Relaxed structures from a DFT study of an adatom of Au on free-standing monolayer 1T-SnSe2

They can include metastable forms and reference structures, such as a clean host or a free molecule. Learned potentials proposed many of the starting structures, and made any amorphous part.

A slab (AuSe72Sn36, charge +2, net moment 1 μB), relaxed in r2SCAN+rVV10:
109
Lattice="22.8928 0 0 -11.4464 19.8258 0 0 0 19" pbc="T T F"
Se 20.846 1.272 7.669
Se 11.523 17.42 7.659
Se 13.319 1.1 7.844
Se 17.095 1.13 7.773
Se 15.235 4.409 7.806
Se 19.077 4.425 7.833
Se 9.514 7.682 7.842
Se 13.338 7.695 7.806
Se 17.168 7.711 7.802
Se -3.792 11.029 7.828
Se 7.612 10.982 7.824
Se 11.439 10.986 7.791
Se 15.266 11.009 7.797
Se 9.526 14.241 7.756
Se 5.719 14.316 7.831
Se 13.373 14.309 7.821
Se 3.809 17.624 7.842
Se 7.631 17.626 7.772
Se 9.507 1.098 7.901
Se 7.592 4.378 7.917
Se 11.415 4.391 7.851
Se -1.882 7.717 7.861
Se 1.913 7.703 7.911
Se 5.706 7.68 7.887
Se 0.018 11.028 7.873
Se 3.815 11.016 7.869
Se -5.701 14.339 7.861
Se -1.889 14.334 7.879
Se 1.915 14.327 7.875
Se -3.813 17.631 7.923
Se 0.003 17.624 7.885
Se 1.93 1.115 8.022
Se 5.663 1.084 8.001
Se 0.032 4.405 7.978
Se 3.774 4.359 7.995
Se -7.611 17.651 7.976
Sn 11.233 19.701 8.722
Sn 18.971 0.034 9.293
Sn 9.514 16.408 9.284
Sn 15.223 0.008 9.408
Sn 13.335 3.309 9.416
Sn 17.131 3.34 9.385
Sn 11.438 6.601 9.414
Sn 15.248 6.615 9.383
Sn -3.836 6.662 9.409
Sn -5.718 9.916 9.376
Sn -1.906 9.93 9.432
Sn 5.722 9.907 9.438
Sn 9.534 9.892 9.398
Sn 13.354 9.896 9.372
Sn -7.597 13.174 9.401
Sn -3.799 13.209 9.436
Sn 7.619 13.177 9.389
Sn 11.457 13.164 9.367
Sn 5.703 16.508 9.401
Sn 11.442 0.001 9.458
Sn 9.532 3.303 9.478
Sn -1.954 3.422 9.482
Sn 3.823 6.634 9.508
Sn 7.627 6.6 9.471
Sn -0.003 6.663 9.503
Sn 1.911 9.928 9.465
Sn 0.005 13.22 9.47
Sn 3.812 13.213 9.45
Sn -9.465 16.424 9.472
Sn -5.678 16.492 9.508
Sn -1.892 16.518 9.482
Sn 1.903 16.521 9.464
Sn -3.789 19.818 9.52
Sn 5.725 3.303 9.563
Sn 1.902 3.378 9.664
Sn -7.571 19.781 9.668
Se 9.593 18.745 10.764
Se 19.069 2.168 10.94
Se 7.654 15.436 10.949
Se 11.41 15.42 10.926
Se 11.463 2.206 11.031
Se 15.275 2.207 10.979
Se 9.551 5.516 11.032
Se 13.36 5.512 10.984
Se 17.157 5.516 10.972
Se -1.976 5.597 11.048
Se -3.842 8.838 10.992
Se 7.641 8.826 11.015
Se 11.451 8.816 10.974
Se 15.259 8.813 10.96
Se -5.719 12.082 10.991
Se -1.911 12.112 11.029
Se 1.919 12.127 11.044
Se 5.744 12.132 11.011
Se 9.547 12.12 10.96
Se 13.353 12.099 10.96
Se -7.594 15.319 11.044
Se 3.839 15.429 11.019
Se 1.934 18.732 11.028
Se 5.754 18.731 10.958
Se 7.65 2.197 11.099
Se 5.726 5.529 11.091
Se 1.919 5.621 11.14
Se -0.012 8.853 11.053
Se 3.829 8.856 11.055
Se -3.789 15.385 11.061
Se 0.016 15.417 11.053
Se -5.621 18.677 11.146
Se -1.864 18.715 11.071
Se 3.8 2.196 11.18
Au 0.459 0.278 11.3
Se -0.107 2.63 11.341
Se -9.24 18.419 11.323

A slab (AuSe72Sn36, charge +2, net moment 1 μB), relaxed in r2SCAN+rVV10:
109
Lattice="22.8928 0 0 -11.4464 19.8258 0 0 0 19" pbc="T T F"
Se 2.082 1.218 7.776
Se 20.805 1.212 7.806
Se 11.438 17.414 7.754
Se 3.828 4.418 7.927
Se 7.644 4.399 7.93
Se 1.899 7.718 7.933
Se 5.733 7.708 7.91
Se 9.551 7.697 7.924
Se 13.364 7.697 7.945
Se 3.806 11.021 7.918
Se 7.635 11.002 7.905
Se 11.456 10.998 7.917
Se 15.266 11.004 7.944
Se 5.712 14.323 7.929
Se 9.534 14.296 7.91
Se 13.364 14.303 7.931
Se 5.734 1.099 7.951
Se 9.545 1.102 7.957
Se 13.355 1.104 7.966
Se 17.166 1.097 7.979
Se -0.007 4.422 7.976
Se 11.457 4.398 7.95
Se 15.268 4.4 7.963
Se 19.078 4.413 7.976
Se -1.913 7.716 7.965
Se 17.167 7.706 7.958
Se -3.819 11.021 7.962
Se -0.012 11.026 7.951
Se -5.721 14.322 7.967
Se -1.918 14.329 7.971
Se 1.894 14.329 7.954
Se -7.615 17.617 7.963
Se -3.816 17.623 7.976
Se -0.007 17.626 7.972
Se 3.807 17.628 7.97
Se 7.611 17.623 7.964
Sn -11.442 19.818 8.456
Sn 7.666 0.002 9.545
Sn 11.446 0 9.546
Sn 5.751 3.323 9.514
Sn 9.549 3.308 9.532
Sn 13.35 3.306 9.55
Sn 1.946 3.429 9.539
Sn 7.642 6.612 9.504
Sn 11.45 6.604 9.526
Sn 15.258 6.609 9.546
Sn 0.005 6.672 9.547
Sn 3.836 6.66 9.504
Sn -5.723 9.914 9.535
Sn -1.908 9.933 9.541
Sn 1.909 9.933 9.512
Sn 5.721 9.914 9.486
Sn 9.54 9.898 9.496
Sn 13.355 9.898 9.52
Sn -0.003 13.22 9.545
Sn 3.801 13.208 9.513
Sn 7.6 13.173 9.495
Sn 11.444 13.178 9.496
Sn 15.279 13.182 9.529
Sn -9.481 16.45 9.523
Sn 9.456 16.424 9.516
Sn 1.892 16.514 9.55
Sn 5.678 16.487 9.544
Sn -7.551 19.807 9.542
Sn 17.152 3.315 9.555
Sn -1.923 3.405 9.581
Sn -3.829 6.649 9.55
Sn -3.808 13.211 9.555
Sn -5.689 16.5 9.563
Sn -1.899 16.518 9.563
Sn 3.778 19.819 9.556
Sn 7.548 19.791 9.575
Au 22.809 0.083 11.087
Se 3.78 2.195 11.075
Se 7.62 2.206 11.11
Se 11.443 2.201 11.123
Se 15.271 2.194 11.133
Se 19.122 2.179 11.111
Se 5.721 5.514 11.083
Se 9.534 5.509 11.099
Se 13.355 5.507 11.119
Se 17.181 5.507 11.128
Se -1.912 5.573 11.148
Se 1.947 5.589 11.112
Se -3.818 8.832 11.13
Se 0.008 8.843 11.119
Se 3.829 8.836 11.085
Se 7.629 8.814 11.075
Se 11.442 8.814 11.092
Se 15.261 8.815 11.114
Se -5.725 12.107 11.127
Se -1.906 12.119 11.13
Se 1.912 12.115 11.107
Se 5.715 12.095 11.082
Se 9.535 12.113 11.071
Se 13.346 12.12 11.094
Se -7.611 15.385 11.128
Se -3.808 15.413 11.144
Se -0.001 15.416 11.135
Se 3.8 15.4 11.121
Se 7.59 15.35 11.101
Se 11.438 15.446 11.053
Se -5.691 18.717 11.141
Se -1.902 18.728 11.139
Se 1.894 18.718 11.139
Se 5.679 18.695 11.149
Se 0.051 2.519 11.246
Se 9.329 18.525 11.205
Se -9.368 18.604 11.15

A slab (AuSe72Sn36, net moment 1 μB), relaxed in r2SCAN+rVV10:
109
Lattice="22.8928 0 0 -11.4464 19.8258 0 0 0 19" pbc="T T F"
Se 2.112 1.22 7.78
Se 20.778 1.222 7.784
Se 11.446 17.387 7.78
Se 5.719 1.1 7.943
Se 9.545 1.108 7.911
Se 13.353 1.108 7.915
Se 3.812 4.403 7.945
Se 7.629 4.404 7.92
Se 11.449 4.402 7.915
Se 15.267 4.404 7.925
Se -1.901 7.716 7.917
Se 1.902 7.716 7.915
Se 5.731 7.711 7.912
Se 9.537 7.712 7.913
Se 13.36 7.711 7.915
Se 17.164 7.709 7.915
Se -3.816 11.012 7.899
Se 0.001 11.011 7.898
Se 3.818 11.014 7.901
Se 7.635 11.008 7.913
Se 11.448 11.018 7.92
Se 15.26 11.007 7.911
Se -5.713 14.321 7.91
Se -1.908 14.32 7.895
Se 1.912 14.32 7.898
Se 5.716 14.322 7.916
Se 9.54 14.324 7.946
Se 13.354 14.324 7.944
Se -3.812 17.615 7.91
Se 0.002 17.625 7.899
Se 3.815 17.616 7.917
Se 17.176 1.1 7.952
Se -0.001 4.425 7.962
Se 19.082 4.402 7.952
Se -7.615 17.615 7.956
Se 7.615 17.616 7.962
Sn -0.002 0.001 8.541
Sn 11.448 -0.002 9.484
Sn 5.737 3.312 9.516
Sn 9.543 3.307 9.494
Sn 13.352 3.307 9.498
Sn 17.158 3.312 9.524
Sn -3.823 6.636 9.508
Sn 0.001 6.647 9.517
Sn 3.825 6.636 9.504
Sn 7.637 6.61 9.494
Sn 11.448 6.609 9.491
Sn 15.259 6.61 9.499
Sn -5.72 9.914 9.485
Sn -1.908 9.922 9.48
Sn 1.91 9.922 9.48
Sn 5.723 9.914 9.485
Sn 9.541 9.908 9.495
Sn 13.355 9.908 9.495
Sn -7.61 13.196 9.5
Sn -3.807 13.212 9.476
Sn 0.001 13.217 9.469
Sn 3.81 13.212 9.48
Sn 7.613 13.196 9.504
Sn 11.448 13.202 9.516
Sn -5.69 16.503 9.509
Sn -1.898 16.518 9.476
Sn 1.9 16.518 9.48
Sn 5.691 16.503 9.516
Sn -3.786 19.82 9.5
Sn 3.789 19.82 9.508
Sn -1.916 3.373 9.564
Sn 1.918 3.372 9.557
Sn -9.484 16.48 9.556
Sn 9.486 16.48 9.557
Sn -7.567 19.8 9.555
Sn 7.568 19.8 9.564
Au 0 0.001 11.145
Se 3.807 2.197 11.088
Se 7.642 2.209 11.08
Se 11.446 2.199 11.068
Se 15.252 2.21 11.087
Se 19.089 2.197 11.096
Se 5.736 5.512 11.081
Se 9.54 5.507 11.07
Se 13.354 5.508 11.073
Se 17.159 5.513 11.087
Se -1.924 5.58 11.106
Se 1.928 5.578 11.102
Se -3.821 8.838 11.07
Se 0.001 8.844 11.073
Se 3.824 8.836 11.069
Se 7.63 8.813 11.067
Se 11.448 8.811 11.07
Se 15.265 8.815 11.069
Se -5.704 12.099 11.066
Se -1.905 12.118 11.054
Se 1.906 12.117 11.056
Se 5.707 12.097 11.069
Se 9.542 12.103 11.081
Se 13.355 12.104 11.08
Se -7.576 15.369 11.097
Se -3.788 15.405 11.067
Se 0 15.418 11.054
Se 3.789 15.404 11.073
Se 7.58 15.368 11.102
Se 11.448 15.432 11.088
Se -5.65 18.704 11.097
Se -1.883 18.718 11.066
Se 1.883 18.718 11.07
Se 5.653 18.703 11.106
Se 0.003 2.5 11.219
Se -9.28 18.576 11.215
Se 9.284 18.574 11.22

A slab (AuSe72Sn36, net moment 1 μB), relaxed in r2SCAN+rVV10:
109
Lattice="22.8928 0 0 -11.4464 19.8258 0 0 0 19" pbc="T T F"
Se -7.621 17.618 7.645
Se 5.746 1.126 7.67
Se 9.563 1.109 7.686
Se 13.373 1.11 7.735
Se 2.002 1.233 7.661
Se 3.803 4.408 7.743
Se 7.638 4.413 7.693
Se 11.466 4.398 7.709
Se 1.881 7.706 7.744
Se 5.728 7.715 7.703
Se 9.539 7.711 7.697
Se 13.371 7.698 7.709
Se 17.172 7.691 7.736
Se -3.812 11.003 7.696
Se -0.002 11.004 7.71
Se 3.811 11.018 7.706
Se 7.63 11.009 7.703
Se 11.445 11.006 7.694
Se 15.268 10.991 7.686
Se -5.71 14.309 7.662
Se -1.905 14.318 7.682
Se 1.917 14.326 7.71
Se 5.714 14.345 7.744
Se 9.531 14.33 7.743
Se 13.345 14.288 7.67
Se 11.38 17.477 7.662
Se -3.8 17.618 7.662
Se 0.012 17.627 7.696
Se 15.297 4.387 7.774
Se -1.897 7.696 7.762
Se 3.833 17.622 7.762
Se 17.236 1.09 7.875
Se -0.028 4.39 7.889
Se 19.12 4.356 7.875
Se 7.631 17.657 7.889
Se 20.921 1.139 7.955
Sn -11.272 19.726 8.895
Sn -9.487 16.459 9.233
Sn -5.697 16.508 9.228
Sn -7.55 19.814 9.233
Sn 11.444 0 9.28
Sn 5.748 3.32 9.28
Sn 9.549 3.308 9.273
Sn 13.354 3.308 9.319
Sn 3.83 6.642 9.303
Sn 7.639 6.613 9.278
Sn 11.449 6.608 9.283
Sn 15.259 6.609 9.319
Sn -5.724 9.916 9.28
Sn -1.912 9.922 9.297
Sn 1.908 9.923 9.292
Sn 5.721 9.915 9.28
Sn 9.54 9.905 9.278
Sn 13.356 9.904 9.274
Sn -7.614 13.196 9.253
Sn -3.809 13.214 9.255
Sn -0.001 13.219 9.273
Sn 3.807 13.213 9.292
Sn 7.61 13.19 9.304
Sn 11.446 13.189 9.281
Sn -1.901 16.519 9.255
Sn 1.898 16.522 9.297
Sn -3.788 19.823 9.253
Sn 15.231 0 9.358
Sn 17.159 3.311 9.428
Sn 1.955 3.375 9.403
Sn -3.83 6.636 9.358
Sn -0.004 6.646 9.381
Sn 9.502 16.447 9.404
Sn 5.689 16.508 9.381
Sn -1.916 3.374 9.567
Sn 7.567 19.8 9.568
Se -9.471 18.686 10.749
Se 7.637 2.204 10.844
Se -5.716 12.125 10.843
Se 13.357 12.112 10.844
Se -7.607 15.417 10.822
Se -3.814 15.42 10.825
Se -5.708 18.706 10.822
Se -1.911 18.715 10.843
Se 3.853 2.165 10.861
Se 11.43 2.199 10.866
Se 15.216 2.213 10.948
Se 5.746 5.507 10.864
Se 9.534 5.505 10.854
Se 13.343 5.515 10.884
Se 17.139 5.543 10.948
Se 1.957 5.59 10.943
Se 3.827 8.839 10.872
Se 7.633 8.811 10.855
Se 11.446 8.818 10.855
Se 15.258 8.829 10.866
Se -3.838 8.867 10.889
Se 0.004 8.861 10.904
Se -1.918 12.131 10.854
Se 1.904 12.119 10.865
Se 5.705 12.093 10.872
Se 9.551 12.098 10.865
Se 7.584 15.337 10.943
Se -0.018 15.422 10.854
Se 3.776 15.393 10.904
Se 11.499 15.408 10.862
Se 1.849 18.718 10.889
Se -1.945 5.645 11.008
Se 5.586 18.69 11.009
Se 19.047 2.222 11.083
Se 0.078 2.69 11.287
Se 9.157 18.415 11.288
Au 22.162 0.423 11.355

A slab (AuSe72Sn36, charge +1), relaxed in r2SCAN+rVV10:
109
Lattice="22.8928 0 0 -11.4464 19.8258 0 0 0 19" pbc="T T F"
Se 5.772 1.131 7.683
Se 9.568 1.113 7.727
Se 1.996 1.244 7.651
Se 7.648 4.419 7.733
Se 5.728 7.715 7.749
Se 9.549 7.705 7.749
Se -3.813 11.002 7.745
Se 7.63 11.008 7.749
Se 11.444 10.994 7.733
Se 15.268 10.985 7.728
Se -5.722 14.304 7.699
Se -1.904 14.317 7.729
Se 13.354 14.263 7.682
Se 11.368 17.477 7.65
Se -7.625 17.621 7.655
Se -3.801 17.63 7.698
Se 0.012 17.628 7.744
Se 13.387 1.107 7.787
Se 3.808 4.425 7.768
Se 11.472 4.404 7.761
Se 15.302 4.384 7.825
Se -1.906 7.695 7.813
Se 1.889 7.708 7.788
Se 13.369 7.69 7.761
Se 17.182 7.68 7.788
Se -0.005 11.011 7.762
Se 3.811 11.018 7.755
Se 1.909 14.326 7.76
Se 5.716 14.337 7.786
Se 9.519 14.316 7.766
Se 3.83 17.631 7.81
Se 17.242 1.088 7.922
Se -0.031 4.395 7.92
Se 19.126 4.352 7.923
Se 7.626 17.657 7.917
Se 20.979 1.106 8.01
Sn -11.243 19.709 8.857
Sn 3.909 0.003 9.22
Sn 13.399 16.44 9.219
Sn 7.662 0.002 9.283
Sn 11.445 0 9.329
Sn 5.754 3.329 9.305
Sn 9.553 3.31 9.319
Sn 7.643 6.615 9.327
Sn 11.453 6.606 9.338
Sn 3.834 6.652 9.344
Sn -5.723 9.915 9.33
Sn 1.907 9.928 9.343
Sn 5.72 9.915 9.33
Sn 9.54 9.9 9.327
Sn 13.357 9.898 9.319
Sn -7.616 13.19 9.283
Sn -3.81 13.214 9.301
Sn -0.004 13.22 9.326
Sn 3.803 13.211 9.342
Sn 7.603 13.18 9.343
Sn 11.441 13.179 9.304
Sn -5.698 16.508 9.254
Sn -1.902 16.519 9.3
Sn 1.894 16.519 9.348
Sn 13.357 3.307 9.371
Sn 1.958 3.394 9.419
Sn -3.827 6.641 9.41
Sn 15.262 6.606 9.372
Sn 0 6.655 9.423
Sn -1.912 9.927 9.35
Sn 9.487 16.434 9.416
Sn 5.684 16.5 9.419
Sn 3.783 19.821 9.408
Sn 17.164 3.309 9.474
Sn -1.907 3.387 9.619
Sn 7.561 19.785 9.618
Se -9.553 18.733 10.71
Se -7.622 15.433 10.838
Se -5.729 18.711 10.839
Se 3.843 2.158 10.867
Se 7.628 2.192 10.876
Se 11.429 2.197 10.916
Se 5.736 5.506 10.903
Se 9.538 5.504 10.906
Se 13.343 5.514 10.939
Se 3.828 8.836 10.922
Se 7.633 8.811 10.907
Se 11.45 8.815 10.906
Se 15.258 8.83 10.917
Se -3.837 8.868 10.942
Se -5.732 12.14 10.885
Se -1.918 12.137 10.906
Se 1.897 12.123 10.918
Se 5.709 12.095 10.921
Se 9.547 12.107 10.902
Se 13.363 12.125 10.875
Se -3.826 15.427 10.865
Se -0.022 15.421 10.905
Se 11.5 15.42 10.865
Se -1.931 18.721 10.884
Se 1.849 18.715 10.94
Se 15.227 2.199 10.995
Se 17.156 5.541 10.996
Se 1.969 5.589 10.976
Se 0.005 8.86 10.954
Se 7.591 15.328 10.974
Se 3.777 15.394 10.952
Se 19.062 2.212 11.122
Se -1.946 5.651 11.056
Se 5.581 18.686 11.054
Au 22.197 0.404 11.35
Se 0.099 2.676 11.303
Se 9.181 18.404 11.3

A slab (AuSe72Sn36, charge +1), relaxed in r2SCAN+rVV10:
109
Lattice="22.8928 0 0 -11.4464 19.8258 0 0 0 19" pbc="T T F"
Se 2.088 1.201 7.799
Se 20.802 1.207 7.787
Se 11.451 17.422 7.8
Se 9.537 1.108 7.913
Se 13.356 1.108 7.912
Se 17.171 1.1 7.947
Se 3.815 4.406 7.949
Se 7.627 4.403 7.924
Se 11.447 4.408 7.913
Se 15.268 4.403 7.921
Se 19.08 4.408 7.948
Se -1.907 7.71 7.921
Se 1.91 7.709 7.921
Se 5.729 7.705 7.915
Se 9.54 7.709 7.915
Se 13.354 7.709 7.914
Se 17.166 7.707 7.914
Se -3.816 11.013 7.903
Se 0.001 11.013 7.903
Se 3.818 11.013 7.903
Se 7.638 11.012 7.914
Se 11.448 11.021 7.923
Se 15.257 11.014 7.915
Se -5.723 14.319 7.922
Se -1.908 14.319 7.902
Se 1.91 14.319 7.901
Se 5.725 14.317 7.919
Se 9.54 14.321 7.947
Se -3.816 17.624 7.921
Se 0.001 17.625 7.9
Se 3.815 17.624 7.918
Se 5.719 1.099 7.953
Se 0.001 4.423 7.962
Se 13.356 14.325 7.952
Se -7.618 17.618 7.972
Se 7.618 17.616 7.961
Sn -0.006 0.007 8.487
Sn 5.742 3.314 9.524
Sn 9.546 3.309 9.496
Sn 13.349 3.309 9.495
Sn 17.152 3.315 9.521
Sn -3.827 6.645 9.509
Sn 3.829 6.645 9.509
Sn 7.639 6.611 9.498
Sn 11.447 6.609 9.493
Sn 15.256 6.612 9.496
Sn 0.001 6.656 9.52
Sn -5.72 9.914 9.488
Sn -1.908 9.926 9.485
Sn 1.91 9.926 9.485
Sn 5.722 9.914 9.488
Sn 9.541 9.906 9.496
Sn 13.354 9.906 9.497
Sn -7.605 13.188 9.51
Sn -3.803 13.209 9.485
Sn 0.001 13.217 9.478
Sn 3.806 13.209 9.484
Sn 7.607 13.188 9.507
Sn 11.448 13.198 9.522
Sn -5.681 16.498 9.523
Sn -1.894 16.516 9.484
Sn 1.896 16.516 9.483
Sn 5.683 16.498 9.515
Sn -3.776 19.819 9.509
Sn 0.001 19.824 9.484
Sn 3.778 19.819 9.507
Sn -1.924 3.399 9.564
Sn 1.925 3.396 9.562
Sn -9.465 16.463 9.577
Sn 9.466 16.46 9.563
Sn -7.54 19.792 9.58
Sn 7.541 19.793 9.567
Se 3.793 2.194 11.093
Se 7.641 2.2 11.085
Se 11.448 2.199 11.069
Se 15.255 2.199 11.083
Se 19.1 2.191 11.088
Se 5.725 5.515 11.085
Se 9.542 5.508 11.074
Se 13.354 5.507 11.072
Se 17.17 5.515 11.084
Se -1.929 5.587 11.111
Se 1.931 5.586 11.11
Se -3.819 8.836 11.074
Se 0.001 8.844 11.079
Se 3.822 8.836 11.075
Se 7.629 8.814 11.071
Se 11.447 8.81 11.073
Se 15.266 8.813 11.071
Se -5.702 12.098 11.074
Se -1.901 12.119 11.063
Se 1.904 12.119 11.063
Se 5.706 12.099 11.074
Se 9.533 12.112 11.083
Se 13.362 12.111 11.085
Se -7.569 15.356 11.115
Se -3.785 15.404 11.079
Se 0.002 15.415 11.062
Se 3.789 15.405 11.076
Se 7.573 15.361 11.108
Se 11.443 15.445 11.092
Se -5.634 18.703 11.116
Se -1.88 18.717 11.073
Se 1.885 18.717 11.072
Se 5.642 18.702 11.109
Au -11.441 19.82 11.094
Se 0.001 2.48 11.189
Se -9.286 18.579 11.213
Se 9.296 18.584 11.192

A slab (AuSe72Sn36, charge +2, net moment 1 μB), relaxed in HSE06:
109
Lattice="22.9362 0 0 -11.4681 19.8634 0 0 0 19" pbc="T T F"
Se 2.08 1.225 7.762
Se 11.449 17.447 7.756
Se 5.755 1.107 7.932
Se 20.859 1.203 7.853
Se 3.837 4.434 7.919
Se 7.668 4.415 7.923
Se 5.745 7.729 7.916
Se 9.574 7.715 7.929
Se 3.811 11.043 7.937
Se 7.648 11.024 7.918
Se 11.48 11.015 7.927
Se 9.548 14.32 7.919
Se 13.389 14.322 7.933
Se 9.571 1.103 7.958
Se 13.39 1.103 7.984
Se 17.212 1.094 8.014
Se -0.012 4.428 8.004
Se 11.49 4.406 7.957
Se 15.31 4.404 7.987
Se 19.129 4.414 8.017
Se -1.918 7.728 7.998
Se 1.898 7.737 7.951
Se 13.398 7.711 7.959
Se 17.208 7.717 7.987
Se -3.828 11.039 7.988
Se -0.016 11.045 7.975
Se 15.299 11.023 7.963
Se -5.737 14.348 7.981
Se -1.924 14.354 7.988
Se 1.896 14.356 7.974
Se 5.718 14.351 7.951
Se -7.64 17.653 7.958
Se -3.827 17.657 7.98
Se -0.005 17.659 7.986
Se 3.818 17.662 7.996
Se 7.628 17.659 7.999
Sn -11.444 19.846 8.454
Sn 7.681 0.005 9.525
Sn 11.469 0.001 9.544
Sn 5.771 3.337 9.482
Sn 9.573 3.317 9.515
Sn 13.38 3.312 9.548
Sn 1.962 3.452 9.526
Sn 7.661 6.628 9.49
Sn 11.476 6.617 9.516
Sn 3.848 6.68 9.494
Sn -5.734 9.932 9.548
Sn 5.732 9.934 9.487
Sn 9.559 9.914 9.492
Sn 13.383 9.914 9.519
Sn 1.912 9.955 9.52
Sn -0.006 13.247 9.548
Sn 3.805 13.232 9.52
Sn 7.609 13.192 9.496
Sn 11.465 13.196 9.487
Sn 15.306 13.208 9.529
Sn 9.462 16.438 9.52
Sn -9.508 16.479 9.497
Sn -7.56 19.858 9.498
Sn 17.189 3.319 9.571
Sn -1.917 3.41 9.613
Sn 15.29 6.62 9.551
Sn -3.834 6.66 9.572
Sn 0.008 6.689 9.56
Sn -1.913 9.955 9.556
Sn -3.818 13.24 9.558
Sn -5.704 16.536 9.551
Sn 1.892 16.545 9.554
Sn 5.683 16.513 9.558
Sn -1.906 16.551 9.557
Sn 7.561 19.821 9.606
Sn 3.786 19.856 9.569
Se 3.797 2.199 11.027
Se 5.735 5.521 11.049
Se 11.462 15.476 11.025
Au 22.779 0.103 11.122
Se 7.633 2.213 11.071
Se 11.463 2.207 11.101
Se 15.299 2.198 11.127
Se 19.166 2.177 11.118
Se 9.553 5.519 11.071
Se 13.379 5.517 11.103
Se 17.214 5.515 11.129
Se 1.962 5.602 11.097
Se 7.645 8.828 11.054
Se 11.465 8.829 11.073
Se 15.288 8.832 11.105
Se -3.824 8.85 11.132
Se 0.01 8.863 11.118
Se 3.839 8.851 11.071
Se -5.74 12.141 11.118
Se -1.913 12.149 11.124
Se 1.912 12.14 11.099
Se 5.723 12.115 11.071
Se 9.554 12.135 11.052
Se 13.369 12.146 11.076
Se -7.641 15.439 11.105
Se -0.008 15.448 11.123
Se 3.8 15.426 11.116
Se 7.601 15.367 11.095
Se -3.825 15.452 11.126
Se -9.423 18.678 11.086
Se -5.724 18.762 11.104
Se -1.916 18.766 11.114
Se 1.893 18.752 11.129
Se 0.092 2.528 11.244
Se -1.903 5.582 11.159
Se 9.338 18.525 11.229
Se 5.689 18.723 11.156

A slab (AuSe72Sn36, charge +2, net moment 1 μB), relaxed in HSE06:
109
Lattice="22.9362 0 0 -11.4681 19.8634 0 0 0 19" pbc="T T F"
Se 20.856 1.295 7.643
Se 11.551 17.414 7.647
Se 17.101 1.147 7.775
Se 15.244 4.43 7.836
Se 17.191 7.732 7.847
Se 11.458 10.988 7.839
Se 15.291 11.023 7.85
Se 9.545 14.236 7.778
Se 7.698 17.686 7.837
Se 13.332 1.104 7.883
Se 11.419 4.399 7.901
Se 19.105 4.446 7.853
Se -1.884 7.735 7.908
Se 9.519 7.69 7.902
Se 13.351 7.709 7.857
Se -3.804 11.047 7.879
Se 0.024 11.045 7.926
Se 3.83 11.037 7.934
Se 7.623 10.995 7.886
Se 13.403 14.323 7.859
Se -5.713 14.364 7.912
Se -1.892 14.362 7.927
Se 1.93 14.356 7.925
Se 5.747 14.356 7.891
Se 0.005 17.661 7.934
Se 3.838 17.662 7.889
Se 9.511 1.098 7.958
Se 0.033 4.416 8.026
Se 7.59 4.382 7.979
Se 1.919 7.716 7.977
Se 5.707 7.688 7.958
Se -7.627 17.683 8.03
Se -3.827 17.666 7.979
Se 1.908 1.101 8.088
Se 5.655 1.079 8.068
Se 3.762 4.357 8.066
Sn 11.211 19.716 8.629
Sn 18.981 0.09 9.27
Sn 9.568 16.394 9.272
Sn 15.244 0.014 9.425
Sn 13.347 3.319 9.439
Sn 17.145 3.368 9.38
Sn 15.265 6.634 9.415
Sn -3.851 6.686 9.431
Sn -5.73 9.934 9.419
Sn 9.548 9.9 9.442
Sn 13.377 9.904 9.418
Sn -7.603 13.185 9.436
Sn 7.634 13.195 9.428
Sn 11.489 13.165 9.385
Sn 5.723 16.547 9.45
Sn 11.457 0.001 9.493
Sn 9.54 3.307 9.517
Sn -1.968 3.452 9.487
Sn 7.634 6.608 9.518
Sn 11.45 6.611 9.454
Sn -0.01 6.685 9.545
Sn 5.73 9.922 9.494
Sn -1.91 9.955 9.467
Sn 1.916 9.953 9.513
Sn -3.802 13.231 9.468
Sn 0.01 13.248 9.495
Sn 3.824 13.245 9.49
Sn -9.462 16.434 9.493
Sn -5.683 16.512 9.549
Sn -1.89 16.546 9.514
Sn 1.914 16.553 9.489
Sn 5.727 3.307 9.605
Sn 3.823 6.643 9.565
Sn -3.803 19.852 9.567
Sn 1.887 3.384 9.717
Sn -7.593 19.806 9.72
Se 9.71 18.851 10.721
Se 19.099 2.184 10.918
Se 11.44 15.45 10.923
Se 11.482 2.207 11.049
Se 15.308 2.216 10.974
Se 13.38 5.517 11
Se 17.186 5.523 10.975
Se 11.468 8.828 11.002
Se 15.287 8.825 10.983
Se -3.846 8.852 11.011
Se -5.724 12.105 11.013
Se -1.907 12.14 11.046
Se 9.572 12.15 10.978
Se 13.376 12.121 10.979
Se 5.758 12.164 11.041
Se 3.857 15.469 11.044
Se 7.707 15.491 10.956
Se 1.946 18.768 11.04
Se 5.801 18.793 10.954
Se 7.651 2.195 11.128
Se 5.725 5.529 11.128
Se 9.56 5.519 11.062
Se -1.99 5.604 11.059
Se 7.652 8.84 11.05
Se -0.016 8.875 11.08
Se 3.829 8.868 11.095
Se 1.925 12.161 11.068
Se -7.609 15.337 11.064
Se -3.789 15.411 11.082
Se 0.026 15.45 11.068
Se -1.873 18.746 11.095
Se 3.782 2.185 11.208
Se 1.9 5.619 11.18
Se -5.651 18.699 11.182
Au 0.448 0.257 11.342
Se -0.145 2.613 11.351
Se -9.275 18.432 11.357
